Relaxed surfaces of Co4Ga3Ge (Im-3m)

Miller indices refer to the conventional cell with roughly a = 5.7 Å. A slab's termination, or an adsorbate's site, needn't be the most stable one. Unless it was free, the lattice is the bulk crystal's, which may come from another functional.

A (110) slab (16 Co, 12 Ga and 4 Ge atoms), relaxed in RPBE with the first 16 atoms held:
32
Lattice="5.8878 0 0 0 8.2216 0 0 0 20.1842" pbc="T T F"
Ga 2.944 2.011 5.534
Ga 0 2.1 5.532
Ga 0 6.122 5.534
Ga 2.944 6.211 5.532
Co 1.523 4.108 5.892
Co 4.365 4.108 5.892
Co 1.421 8.219 5.892
Co 4.467 8.219 5.892
Ge 0 0 7.815
Ga 2.944 0 7.815
Co 1.472 2.055 7.815
Co 4.416 2.055 7.815
Ga 0 4.111 7.815
Ge 2.944 4.111 7.815
Co 1.472 6.166 7.815
Co 4.416 6.166 7.815
Co 1.494 4.101 9.805
Co 4.394 4.101 9.805
Co 1.45 8.212 9.805
Co 4.438 8.212 9.805
Ga 2.944 2.027 9.854
Ga 0 2.067 9.856
Ga 0 6.138 9.854
Ga 2.944 6.178 9.856
Co 1.474 2.05 11.814
Co 4.414 2.05 11.814
Co 1.47 6.161 11.814
Co 4.418 6.161 11.814
Ge 0 4.103 12.039
Ge 2.944 8.213 12.039
Ga 2.944 4.104 12.066
Ga 0 8.215 12.066

A (110) slab (16 Co, 12 Ga and 4 Ge atoms), relaxed in RPBE with the first 16 atoms held:
32
Lattice="5.8878 0 0 0 8.2216 0 0 0 20.1842" pbc="T T F"
Ge 0 4.061 5.618
Ga 2.944 4.06 5.586
Ga 0 8.171 5.586
Ge 2.944 8.172 5.618
Co 1.473 2.006 5.845
Co 4.415 2.006 5.845
Co 1.471 6.117 5.845
Co 4.417 6.117 5.845
Ga 0 2.003 7.815
Ga 2.944 2.003 7.815
Co 1.472 4.058 7.815
Co 4.416 4.058 7.815
Ga 0 6.113 7.815
Ga 2.944 6.113 7.815
Co 1.472 8.169 7.815
Co 4.416 8.169 7.815
Co 1.471 2.013 9.815
Co 4.417 2.013 9.815
Ge 2.944 4.066 9.839
Co 1.473 6.123 9.815
Co 4.415 6.123 9.815
Ge 0 8.177 9.839
Ga 0 4.068 9.858
Ga 2.944 8.179 9.858
Co 1.529 4.065 11.764
Co 4.359 4.065 11.764
Co 1.415 8.176 11.764
Co 4.473 8.176 11.764
Ga 2.944 1.966 12.119
Ga 0 2.059 12.119
Ga 0 6.077 12.119
Ga 2.944 6.17 12.119

A (110) slab with H added as an adsorbate (16 Co, 12 Ga, 4 Ge and 1 H atoms, net moment 0.1 μB), relaxed in RPBE with the first 16 atoms held:
33
Lattice="5.8878 0 0 0 8.2216 0 0 0 20.1842" pbc="T T F"
Ge 0 4.061 5.618
Ga 2.944 4.06 5.586
Ga 0 8.171 5.586
Ge 2.944 8.172 5.618
Co 1.473 2.006 5.845
Co 4.415 2.006 5.845
Co 1.471 6.117 5.845
Co 4.417 6.117 5.845
Ga 0 2.003 7.815
Ga 2.944 2.003 7.815
Co 1.472 4.058 7.815
Co 4.416 4.058 7.815
Ga 0 6.113 7.815
Ga 2.944 6.113 7.815
Co 1.472 8.169 7.815
Co 4.416 8.169 7.815
Co 1.472 2.02 9.821
Co 4.416 2.02 9.821
Ge 2.944 4.064 9.81
Co 1.471 6.107 9.82
Co 4.417 6.107 9.82
Ge 0 8.175 9.823
Ga 2.944 8.173 9.843
Ga 0 4.062 9.905
Co 1.629 4.062 11.804
Co 4.259 4.062 11.804
Co 1.392 8.172 11.752
Co 4.496 8.172 11.752
Ga 2.944 1.881 12.064
Ga 0 2.074 12.121
Ga 0 6.054 12.123
Ga 2.944 6.245 12.07
H 2.944 4.037 12.878

A (110) slab with H added as an adsorbate (16 Co, 12 Ga, 4 Ge and 1 H atoms), relaxed in RPBE with the first 16 atoms held:
33
Lattice="5.8878 0 0 0 8.2216 0 0 0 20.1842" pbc="T T F"
Ge 0 4.061 5.618
Ga 2.944 4.06 5.586
Ga 0 8.171 5.586
Ge 2.944 8.172 5.618
Co 1.473 2.006 5.845
Co 4.415 2.006 5.845
Co 1.471 6.117 5.845
Co 4.417 6.117 5.845
Ga 0 2.003 7.815
Ga 2.944 2.003 7.815
Co 1.472 4.058 7.815
Co 4.416 4.058 7.815
Ga 0 6.113 7.815
Ga 2.944 6.113 7.815
Co 1.472 8.169 7.815
Co 4.416 8.169 7.815
Co 1.471 2.007 9.822
Co 4.422 1.981 9.815
Ge 2.941 4.063 9.836
Ga 5.887 4.064 9.849
Co 1.472 6.122 9.821
Co 4.421 6.144 9.816
Ge 0.003 8.173 9.846
Ga 2.941 8.174 9.857
Co 4.36 4.063 11.737
Co 1.522 4.059 11.771
Co 1.424 8.172 11.76
Co 4.454 8.172 11.827
Ga 2.968 1.978 12.11
Ga 5.863 2.062 12.099
Ga 2.964 6.148 12.111
Ga 5.867 6.065 12.099
H 4.487 8.175 13.331

A (110) slab with H added as an adsorbate (16 Co, 12 Ga, 4 Ge and 1 H atoms, net moment 0.2 μB), relaxed in RPBE with the first 16 atoms held:
33
Lattice="5.8878 0 0 0 8.2216 0 0 0 20.1842" pbc="T T F"
Ga 2.944 2.011 5.534
Ga 0 2.1 5.532
Ga 0 6.122 5.534
Ga 2.944 6.211 5.532
Co 1.523 4.108 5.892
Co 4.365 4.108 5.892
Co 1.421 8.219 5.892
Co 4.467 8.219 5.892
Ge 0 0 7.815
Ga 2.944 0 7.815
Co 1.472 2.055 7.815
Co 4.416 2.055 7.815
Ga 0 4.111 7.815
Ge 2.944 4.111 7.815
Co 1.472 6.166 7.815
Co 4.416 6.166 7.815
Co 1.444 0.008 9.814
Co 4.444 0.008 9.814
Ga 2.944 2.031 9.825
Co 1.492 4.1 9.814
Co 4.395 4.1 9.814
Ga 0 6.141 9.837
Ga 2.944 6.192 9.841
Ga 0 2.076 9.91
Co 1.431 6.164 11.799
Co 4.457 6.164 11.799
Co 1.599 2.025 11.854
Co 4.289 2.025 11.854
Ge 0 4.075 12.043
Ga 2.944 4.211 11.985
Ge 2.944 8.124 11.988
Ga 0 0.023 12.092
H 2.944 2.447 12.872
